Relaxed structures: Pca21 ZrO2(210) on Pmc21 AlGaN2(100) [wurtzite (11-20)]

1 cell of ZrO2(210) on 2 of AlGaN2(100), with [001] along [001]; the film is strained by +0.1% and −4.8% in the plane and +2.2% along its normal. The learned potential PET-MAD placed the film on the substrate, for up to three pairs of terminations. DFT then relaxed up to 6 Å on each side of the interface, with the rest of the substrate held and the rest of the film rigid, and the same atoms of each slab alone.

The strained slab of Pca21 ZrO2(210) alone (64 O and 32 Zr atoms), relaxed in r2SCAN+rVV10:
96
Lattice="5.0877 0 0 0 10.8702 0 0 0 32" pbc="T T F"
O 5.053 1.117 6.622
O 0.255 6.463 6.704
Zr 1.064 10.536 7.305
Zr 4.145 5.136 7.48
O 4.898 9.011 7.524
O 0.299 3.612 7.656
O 2.346 8.838 7.665
O 2.832 3.483 7.773
O 2.769 0.4 8.124
Zr 4.101 1.964 8.191
Zr 1.048 7.434 8.275
O 2.656 6.075 8.491
O 0.232 0.07 9.147
Zr 3.617 9.541 9.132
O 0.104 5.653 9.246
Zr 1.478 3.959 9.356
O 0.065 2.46 9.909
O 4.976 8.136 9.993
O 2.599 2.276 10.088
O 2.394 8.014 10.164
O 3.047 4.644 10.55
Zr 3.713 6.502 10.583
Zr 1.249 0.898 10.85
O 2.967 10.58 10.824
Zr 3.82 3.067 11.633
O 0.574 4.152 11.592
Zr 1.226 8.291 11.893
O 0.449 10.114 11.91
O 5.017 6.683 12.22
O 5.039 1.58 12.447
O 2.497 6.555 12.39
O 2.472 1.489 12.586
O 3.062 8.891 12.852
Zr 3.771 10.751 12.926
O 3.1 4.081 13.222
Zr 1.205 5.123 13.204
Zr 3.749 7.292 14.02
O 0.555 8.331 14.002
Zr 1.227 1.662 14.298
O 0.521 3.523 14.371
O 5.016 0.052 14.639
O 5.039 5.857 14.837
O 2.497 10.832 14.781
O 2.472 5.766 14.977
O 3.062 2.298 15.242
Zr 3.771 4.157 15.317
O 3.1 8.357 15.612
Zr 1.205 9.399 15.595
Zr 3.749 0.698 16.41
O 0.555 1.737 16.393
Zr 1.227 5.939 16.689
O 0.521 7.8 16.762
O 5.016 4.329 17.029
O 2.497 4.238 17.171
O 5.039 10.133 17.227
O 2.472 10.042 17.367
O 3.062 6.574 17.633
Zr 3.771 8.434 17.707
O 3.1 1.764 18.002
Zr 1.205 2.805 17.985
Zr 3.749 4.974 18.801
O 0.555 6.014 18.783
Zr 1.227 10.215 19.079
O 0.521 1.206 19.152
O 5.016 8.605 19.42
O 5.039 3.539 19.617
O 2.497 8.514 19.561
O 2.472 3.449 19.757
Zr 3.76 1.816 20.098
O 3.002 10.852 20.087
O 3.123 5.96 20.417
Zr 1.279 7.03 20.364
Zr 3.796 9.199 21.147
O 0.429 10.382 21.177
Zr 1.163 3.598 21.412
O 0.506 5.458 21.453
O 4.935 2.08 21.83
O 0.06 7.821 21.917
O 2.434 1.965 21.99
O 2.614 7.649 22.103
Zr 4.016 6.145 22.635
O 2.66 4.44 22.744
O 2.773 10.031 22.843
Zr 1.072 0.556 22.86
O 0.125 4.004 23.5
Zr 3.595 2.658 23.711
Zr 1.546 8.122 23.81
O 0.231 9.7 23.879
O 0.286 6.603 24.235
O 4.892 1.257 24.332
O 2.836 6.484 24.339
O 2.361 1.097 24.463
Zr 1.607 4.948 24.502
Zr 3.604 10.428 24.673
O 2.817 3.645 25.3
O 2.515 8.984 25.386

The interface (24 Al, 24 Ga, 48 N, 64 O and 32 Zr atoms), relaxed in r2SCAN+rVV10:
192
Lattice="5.0877 0 0 0 10.8702 0 0 0 50.4" pbc="T T F"
N 3.234 1.844 6.58
N 0.689 3.591 6.58
N 3.234 7.279 6.58
N 0.689 9.027 6.58
Al 4.994 1.993 6.792
Al 2.449 3.441 6.795
Al 4.994 7.428 6.792
Al 2.449 8.876 6.795
N 0.597 0.937 8.148
Ga 2.554 0.9 8.097
Ga 0.01 4.534 8.098
Ga 2.554 6.335 8.097
N 0.597 6.372 8.148
Ga 0.01 9.969 8.098
N 3.14 4.497 8.15
N 3.14 9.932 8.15
Al 0.003 1.819 9.739
N 3.195 1.842 9.714
N 0.65 3.593 9.714
Al 2.546 3.615 9.74
Al 0.003 7.254 9.739
N 3.195 7.277 9.714
N 0.65 9.028 9.714
Al 2.546 9.05 9.74
N 0.588 0.94 11.292
Ga 2.547 0.913 11.288
Ga 0.003 4.521 11.288
N 3.132 4.494 11.292
Ga 2.547 6.348 11.288
N 0.588 6.375 11.292
N 3.132 9.929 11.292
Ga 0.003 9.956 11.288
Al 0 1.816 12.857
N 3.199 1.854 12.857
N 0.655 3.581 12.857
Al 2.544 3.619 12.857
Al 0 7.251 12.857
N 3.199 7.289 12.857
N 0.655 9.017 12.857
Al 2.544 9.054 12.857
N 0.58 0.944 14.428
Ga 2.542 0.915 14.428
N 3.124 4.491 14.428
Ga 5.086 4.52 14.428
N 0.58 6.379 14.428
Ga 2.542 6.35 14.428
N 3.124 9.926 14.428
Ga 5.086 9.955 14.428
Al 0 1.816 15.999
N 3.199 1.854 15.999
N 0.655 3.581 15.999
Al 2.544 3.619 15.999
Al 0 7.251 15.999
N 3.199 7.289 15.999
N 0.655 9.017 15.999
Al 2.544 9.054 15.999
N 0.58 0.944 17.569
Ga 2.542 0.915 17.569
N 3.124 4.491 17.569
Ga 5.086 4.52 17.569
N 0.58 6.379 17.569
Ga 2.542 6.35 17.569
N 3.124 9.926 17.569
Ga 5.086 9.955 17.569
Al 0.01 1.823 19.135
N 0.65 3.59 19.133
Al 2.541 3.612 19.147
Al 5.077 7.256 19.126
N 0.657 9.021 19.125
Al 2.546 9.046 19.14
N 3.205 1.843 19.155
N 3.183 7.271 19.161
Ga 2.577 0.9 20.738
N 0.62 0.962 20.692
N 3.102 4.454 20.733
Ga 5.059 4.529 20.689
Ga 2.503 6.315 20.736
N 0.547 6.385 20.681
N 3.157 9.912 20.704
Ga 0.025 9.98 20.683
Al 5.024 7.301 22.227
N 0.705 9.05 22.23
Al 0.07 1.853 22.268
N 0.626 3.624 22.273
Al 2.519 3.571 22.344
Al 2.581 8.995 22.269
N 3.277 1.796 22.368
N 3.115 7.224 22.356
Ga 4.856 4.68 23.67
Ga 0.164 10.121 23.742
Ga 2.697 0.624 23.837
N 0.832 1.049 23.759
N 0.346 6.473 23.772
N 3.36 9.734 23.819
N 2.988 4.45 23.884
Ga 2.176 6.15 23.857
O 0.69 9.12 25.287
O 0.244 4.084 25.421
Zr 3.989 8.077 25.412
Zr 1.167 2.321 25.716
O 2.61 6.497 25.807
O 2.517 0.713 25.971
O 5.038 0.723 26.177
O 5.013 6.695 26.49
O 2.951 3.08 26.561
Zr 3.807 4.931 26.563
O 3.233 9.115 26.899
Zr 1.232 10.198 26.964
Zr 3.747 1.431 27.648
O 0.532 2.531 27.687
Zr 1.232 6.688 28.015
O 0.656 8.621 28.148
O 5.024 5.002 28.322
O 2.505 5.018 28.386
O 5.039 0.056 28.645
O 2.493 10.821 28.628
O 3.156 7.316 28.88
Zr 3.813 9.195 29.014
O 3.156 2.536 29.289
Zr 1.251 3.55 29.283
O 0.613 6.728 30.041
Zr 3.776 5.699 30.056
Zr 1.244 0.088 30.379
O 0.595 1.967 30.465
O 5.049 9.308 30.729
O 2.535 9.254 30.833
O 5.077 4.279 30.889
O 2.51 4.188 31.029
O 3.1 0.72 31.294
Zr 3.809 2.58 31.369
Zr 1.243 7.822 31.646
O 3.138 6.78 31.664
O 0.593 0.16 32.444
Zr 3.787 9.99 32.462
Zr 1.265 4.361 32.74
O 0.559 6.222 32.814
O 5.054 2.751 33.081
O 2.535 2.66 33.223
O 5.077 8.556 33.279
O 2.51 8.465 33.419
O 3.1 4.997 33.685
Zr 3.809 6.856 33.759
Zr 1.243 1.228 34.037
O 3.138 0.186 34.054
O 0.593 4.436 34.835
Zr 3.787 3.397 34.853
Zr 1.265 8.638 35.131
O 0.559 10.498 35.204
O 5.054 7.027 35.471
O 2.535 6.937 35.613
O 5.077 1.962 35.669
O 2.51 1.871 35.809
Zr 3.809 0.262 36.149
O 3.1 9.273 36.075
O 3.138 4.463 36.444
Zr 1.243 5.504 36.427
Zr 3.787 7.673 37.243
O 0.593 8.713 37.225
Zr 1.265 2.044 37.521
O 0.559 3.905 37.594
O 5.054 0.434 37.862
O 2.535 0.343 38.003
O 5.077 6.238 38.06
O 2.51 6.147 38.2
O 3.04 2.681 38.529
Zr 3.798 4.515 38.54
Zr 1.317 9.729 38.806
O 3.161 8.659 38.86
Zr 3.834 1.028 39.589
O 0.467 2.211 39.62
Zr 1.201 6.297 39.854
O 0.544 8.156 39.895
O 4.973 4.779 40.272
O 2.472 4.664 40.432
O 0.098 10.52 40.36
O 2.652 10.348 40.545
Zr 4.054 8.844 41.078
O 2.698 7.139 41.187
O 2.811 1.86 41.285
Zr 1.11 3.255 41.303
O 0.163 6.703 41.942
Zr 3.633 5.356 42.153
O 0.269 1.529 42.322
Zr 1.584 10.821 42.252
O 0.324 9.301 42.677
O 4.93 3.956 42.775
O 2.874 9.182 42.781
O 2.399 3.796 42.906
Zr 1.645 7.647 42.944
Zr 3.642 2.257 43.115
O 2.855 6.344 43.742
O 2.553 0.813 43.828
